Relaxed surfaces of W2Si2GeAl (Aem2)

Miller indices refer to the conventional cell with roughly a = 9.2 Å, b = 4.6 Å, c = 8.1 Å. A slab's termination, or an adsorbate's site, needn't be the most stable one. Unless it was free, the lattice is the bulk crystal's, which may come from another functional.

A (001) slab (6 Al, 6 Ge, 12 Si and 12 W atoms), relaxed in r2SCAN with the first 12 atoms held:
36
Lattice="4.5828 0 0 0 9.1809 0 0 0 25.6075" pbc="T T F"
Al 1.146 3.512 11.423
Al 3.437 5.669 11.423
Si 3.437 1.208 11.487
Si 1.146 7.973 11.487
W 1.146 1.098 12.82
W 3.437 3.396 12.816
W 1.146 5.785 12.816
W 3.437 8.083 12.82
Si 1.146 3.453 14.076
Si 3.437 5.728 14.076
Ge 3.437 1.163 14.184
Ge 1.146 8.018 14.184
Al 3.437 3.484 7.482
Al 1.146 5.696 7.482
Si 1.146 1.179 7.551
Si 3.437 8.002 7.551
W 3.437 1.123 8.775
W 1.146 3.409 8.789
W 3.437 5.772 8.789
W 1.146 8.058 8.775
Ge 1.146 1.159 10.142
Si 3.437 3.441 10.065
Si 1.146 5.74 10.065
Ge 3.437 8.022 10.142
Al 3.437 3.514 15.437
Al 1.146 5.667 15.437
Si 1.146 1.203 15.558
Si 3.437 7.978 15.558
W 3.437 1.084 16.808
W 1.146 8.097 16.808
W 1.146 3.387 16.896
W 3.437 5.794 16.896
Si 3.437 3.381 17.915
Si 1.146 5.8 17.915
Ge 1.146 1.107 18.29
Ge 3.437 8.074 18.29

A (001) slab (6 Al, 6 Ge, 12 Si and 12 W atoms), relaxed in r2SCAN with the first 16 atoms held:
36
Lattice="4.5828 0 0 0 9.1809 0 0 0 26.8995" pbc="T T F"
Si 3.437 3.453 11.314
Si 1.146 5.728 11.314
Ge 1.146 1.163 11.423
Ge 3.437 8.018 11.423
Al 1.146 3.512 12.715
Al 3.437 5.669 12.715
Si 3.437 1.208 12.779
Si 1.146 7.973 12.779
W 1.146 1.098 14.112
W 3.437 3.396 14.108
W 1.146 5.785 14.108
W 3.437 8.083 14.112
Si 1.146 3.453 15.368
Si 3.437 5.728 15.368
Ge 3.437 1.163 15.476
Ge 1.146 8.018 15.476
Ge 3.437 0.939 7.273
Al 3.437 3.317 8.634
Si 1.146 1.202 8.726
Al 1.146 5.706 8.749
Si 3.437 8.129 8.758
W 3.437 5.772 10.033
W 3.437 1.102 10.144
W 1.146 3.417 10.063
W 1.146 8.058 10.078
Al 3.437 3.524 16.734
Al 1.146 5.667 16.72
Si 3.437 7.968 16.831
Si 1.146 1.2 16.936
W 3.437 1.101 18.042
W 1.146 8.053 18.108
W 1.146 3.439 18.182
W 3.437 5.797 18.172
Si 3.437 3.276 19.226
Si 1.146 5.779 19.179
Ge 3.437 8.217 19.504

A (100) slab (4 Al, 4 Ge, 8 Si and 8 W atoms), relaxed in r2SCAN:
24
Lattice="4.5828 0 0 2.2914 4.0532 0 0 0 30.9056" pbc="T T F"
Ge 3.437 1.313 7.275
Si 5.729 2.729 7.497
W 3.437 4.052 7.542
W 3.437 0.014 9.666
Si 1.146 1.26 9.728
Al 3.437 2.655 9.773
Al 5.729 2.663 11.936
Si 3.437 1.266 12.006
W 3.437 4.052 12.049
Si 3.437 2.727 14.248
W 3.437 0.008 14.344
Ge 1.146 1.369 14.296
W 1.146 0.008 16.562
Ge 3.437 1.369 16.61
Si 5.729 2.727 16.658
Si 1.146 1.266 18.899
W 5.729 4.052 18.856
Al 3.437 2.663 18.97
Al 5.729 2.655 21.133
W 1.146 0.014 21.239
Si 3.437 1.26 21.178
Si 3.437 2.729 23.408
W 5.729 4.052 23.363
Ge 1.146 1.313 23.631

A (010) slab (10 Al, 10 Ge, 20 Si and 20 W atoms), relaxed in r2SCAN:
60
Lattice="8.1064 0 0 0 9.1809 0 0 0 23.9057" pbc="T T F"
Ge 6.742 1.166 7.238
Ge 2.689 8.015 7.238
Al 5.421 3.475 7.337
Al 1.368 5.706 7.337
Si 1.345 1.192 7.411
Si 2.83 3.448 7.385
Si 6.883 5.733 7.385
Si 5.398 7.989 7.411
W 4.033 1.071 7.497
W 0.042 3.385 7.462
W 4.095 5.796 7.462
W 8.087 8.11 7.497
Si 5.388 1.205 9.617
Si 6.856 3.449 9.64
Si 2.803 5.732 9.64
Si 1.335 7.976 9.617
W 8.082 1.11 9.67
Ge 2.675 1.156 9.668
W 4.055 3.396 9.677
Al 1.396 3.512 9.669
Al 5.45 5.669 9.669
W 0.002 5.785 9.677
Ge 6.728 8.025 9.668
W 4.029 8.07 9.67
W 4.052 1.088 11.953
Si 1.322 1.208 11.953
Ge 6.723 1.167 11.953
Si 2.794 3.45 11.953
W 8.105 3.393 11.953
Al 5.45 3.515 11.953
Al 1.397 5.666 11.953
Si 6.847 5.731 11.953
W 4.052 5.787 11.953
Ge 2.67 8.014 11.953
Si 5.375 7.973 11.953
W 8.105 8.093 11.953
W 8.082 1.11 14.236
Ge 2.675 1.156 14.238
W 4.055 3.396 14.228
Al 1.396 3.512 14.237
Al 5.45 5.669 14.237
W 0.002 5.785 14.228
Ge 6.728 8.025 14.238
W 4.029 8.07 14.236
Si 5.388 1.205 14.288
Si 6.856 3.449 14.266
Si 2.803 5.732 14.266
Si 1.335 7.976 14.288
W 4.033 1.071 16.408
W 0.042 3.385 16.444
W 4.095 5.796 16.444
W 8.087 8.11 16.408
Si 1.345 1.192 16.495
Si 2.83 3.448 16.52
Si 6.883 5.733 16.52
Si 5.398 7.989 16.495
Al 5.421 3.475 16.569
Al 1.368 5.706 16.569
Ge 6.742 1.166 16.668
Ge 2.689 8.015 16.668

A (213) slab (10 Al, 10 Ge, 20 Si and 20 W atoms), relaxed in r2SCAN with the first 12 atoms held:
60
Lattice="7.9802 0 0 -0.0848 10.2937 0 0 0 23.1627" pbc="T T F"
Si 7.717 0.221 11.531
Al 4.395 2.705 11.533
Si 1.71 2.777 11.522
W 5.103 0.135 11.575
Al 2.422 0.255 11.596
W 7.077 2.792 11.618
Ge 3.739 5.303 11.603
Si 6.402 5.262 11.586
W 1.073 5.366 11.623
Si 0.395 7.942 11.641
W 3.046 7.851 11.578
Ge 5.713 7.904 11.617
Al 2.404 2.279 7.377
Al 4.365 4.809 7.363
Ge 3.639 7.451 7.368
Ge 5.667 10.059 7.359
W 5.07 2.26 7.515
Si 7.605 2.331 7.517
W 7.044 4.814 7.539
Si 6.457 7.287 7.511
Si 0.437 9.915 7.49
Si 1.56 4.906 7.569
W 1.063 7.379 7.599
W 3.043 9.94 7.572
W 1.086 1.191 9.446
Si 3.714 1.254 9.474
Al 6.369 1.262 9.53
Al 0.364 3.746 9.518
W 3.05 3.836 9.493
Si 5.674 3.813 9.479
Si 2.419 6.33 9.506
W 5.033 6.388 9.5
W 7.011 8.902 9.452
Si 4.392 8.985 9.518
Ge 7.704 6.345 9.576
Ge 1.709 8.943 9.574
Al 0.452 1.675 13.571
Si 5.749 1.704 13.639
Si 2.458 4.202 13.639
Si 3.692 9.449 13.636
Al 6.36 9.491 13.642
W 3.146 1.74 13.733
Ge 7.764 4.277 13.678
W 7.061 6.79 13.663
Ge 1.757 6.866 13.678
Si 4.426 6.872 13.709
W 1.066 9.382 13.678
W 5.102 4.297 13.781
Si 1.736 0.772 15.61
Si 6.536 3.078 15.632
W 1.131 3.317 15.629
W 3.088 5.74 15.563
W 5.084 8.321 15.616
Si 7.631 8.41 15.602
W 7.169 0.693 15.652
Si 0.547 5.864 15.729
Al 4.48 0.561 15.776
Al 2.45 8.445 15.819
Ge 3.805 3.216 15.886
Ge 5.799 5.819 15.874
